Relaxed structures: Fm-3m Pt(100) on P-3m1 Pr2O2S(01-11)

8 cells of Pt(100) on 2 of Pr2O2S(01-11), with [001] along [2-1-10]; the film is strained by +1.6% and −2.3% in the plane and +0.9% along its normal. The learned potential PET-MAD placed the film on the substrate, for up to three pairs of terminations. DFT then relaxed up to 6 Å on each side of the interface, with the rest of the substrate held and the rest of the film rigid, and the same atoms of each slab alone.

The interface (O24Pr24Pt48S12), relaxed in r2SCAN+rVV10:
108
Lattice="3.9969 0 0 0 15.3758 0 0 0 43.2" pbc="T T F"
O 3.994 3.482 7.165
O 1.995 11.17 7.165
Pr 1.994 2.394 7.728
Pr 3.992 10.082 7.728
S 3.995 0.071 7.771
S 1.996 7.759 7.771
Pr 3.994 5.55 8.147
Pr 1.996 13.238 8.147
O 1.998 4.513 8.915
O 3.996 12.2 8.915
O 1.997 1.885 10.083
O 3.995 9.573 10.083
Pr 3.994 0.79 10.83
Pr 1.996 8.478 10.83
S 3.995 6.246 11.025
S 1.996 13.934 11.025
Pr 1.998 4.01 11.222
Pr 3.996 11.698 11.222
O 0 2.922 11.967
O 1.998 10.61 11.967
O 0 0.299 13.228
O 1.998 7.987 13.228
Pr 0 6.911 13.978
Pr 1.998 14.599 13.978
S 1.998 4.675 14.143
S 0 12.363 14.143
Pr 0 2.439 14.308
Pr 1.998 10.127 14.308
O 1.998 1.364 15.057
O 0 9.052 15.057
O 0 6.429 16.319
O 1.998 14.117 16.319
Pr 1.998 5.353 17.069
Pr 0 13.041 17.069
S 0 3.117 17.234
S 1.998 10.805 17.234
Pr 1.998 0.881 17.398
Pr 0 8.569 17.398
O 1.998 7.493 18.148
O 0 15.181 18.148
O 1.998 4.888 19.431
O 0 12.587 19.399
Pr 1.999 11.51 20.123
Pr 0 3.799 20.218
S 0 9.245 20.285
S 1.999 1.567 20.4
Pr 1.999 7.033 20.471
Pr 0 14.719 20.501
O 0 6.005 21.249
O 1.999 13.663 21.213
O 1.999 10.982 22.373
O 0 3.312 22.522
Pr 0 9.892 23.155
Pr 1.999 2.301 23.416
Pr 0 5.532 23.591
S 1.999 7.84 23.639
Pr 1.999 13.071 23.557
S 0 15.336 23.645
O 1.999 4.544 24.128
O 0 11.966 24.146
Pt 1.998 8.989 25.766
Pt 3.996 10.999 26.023
Pt 3.996 14.886 25.968
Pt 1.998 5.169 26.131
Pt 3.996 7.114 26.237
Pt 1.998 1.398 26.266
Pt 0 3.228 26.276
Pt 1.998 12.94 26.433
Pt 0 9.117 28.002
Pt 1.998 7.162 28.078
Pt 1.998 10.857 28.062
Pt 0 1.315 28.195
Pt 1.998 3.298 28.218
Pt 0 5.216 28.173
Pt 0 12.912 28.186
Pt 1.998 14.859 28.198
Pt 1.998 1.365 30.143
Pt 0 3.307 30.136
Pt 1.998 5.253 30.13
Pt 0 7.175 30.051
Pt 1.998 9.048 30.088
Pt 0 10.938 30.091
Pt 1.998 12.854 30.091
Pt 0 14.804 30.163
Pt 3.996 1.367 32.084
Pt 1.998 3.288 32.084
Pt 3.996 5.21 32.084
Pt 1.998 7.132 32.084
Pt 3.996 9.054 32.084
Pt 1.998 10.976 32.084
Pt 3.996 12.898 32.084
Pt 1.998 14.82 32.084
Pt 1.996 1.367 34.059
Pt 3.995 3.289 34.059
Pt 1.996 5.211 34.059
Pt 3.995 7.133 34.059
Pt 1.996 9.055 34.059
Pt 3.995 10.977 34.059
Pt 1.996 12.899 34.059
Pt 3.995 14.821 34.059
Pt 3.993 1.368 35.986
Pt 1.995 3.29 35.986
Pt 3.993 5.212 35.986
Pt 1.995 7.134 35.986
Pt 3.993 9.056 35.986
Pt 1.995 10.978 35.986
Pt 3.993 12.9 35.986
Pt 1.995 14.822 35.986

The strained slab of Fm-3m Pt(100) alone (Pt48), relaxed in r2SCAN+rVV10:
48
Lattice="3.9969 0 0 0 15.3758 0 0 0 23.04" pbc="T T F"
Pt 2.002 1.385 6.649
Pt 0.003 3.307 6.649
Pt 2.002 5.229 6.649
Pt 0.003 7.151 6.649
Pt 2.002 9.073 6.649
Pt 0.003 10.995 6.649
Pt 2.002 12.917 6.649
Pt 0.003 14.839 6.649
Pt 0.004 1.385 8.574
Pt 2.002 3.307 8.574
Pt 0.004 5.229 8.574
Pt 2.002 7.151 8.574
Pt 0.004 9.073 8.573
Pt 2.002 10.995 8.573
Pt 0.004 12.917 8.574
Pt 2.002 14.839 8.574
Pt 2.002 1.385 10.531
Pt 0.004 3.307 10.531
Pt 2.002 5.229 10.531
Pt 0.004 7.151 10.531
Pt 2.003 9.073 10.53
Pt 0.004 10.995 10.531
Pt 2.003 12.917 10.531
Pt 0.004 14.839 10.531
Pt 0.005 1.385 12.505
Pt 2.003 3.307 12.505
Pt 0.005 5.229 12.505
Pt 2.003 7.151 12.505
Pt 0.005 9.073 12.505
Pt 2.003 10.995 12.505
Pt 0.005 12.917 12.505
Pt 2.003 14.839 12.505
Pt 2.002 1.385 14.48
Pt 0.003 3.307 14.48
Pt 2.002 5.229 14.48
Pt 0.003 7.151 14.48
Pt 2.002 9.073 14.48
Pt 0.003 10.995 14.48
Pt 2.002 12.917 14.48
Pt 0.003 14.839 14.48
Pt 0.002 1.386 16.407
Pt 2.001 3.308 16.407
Pt 0.002 5.23 16.407
Pt 2.001 7.152 16.407
Pt 0.002 9.074 16.407
Pt 2.001 10.996 16.407
Pt 0.002 12.918 16.407
Pt 2.001 14.84 16.407
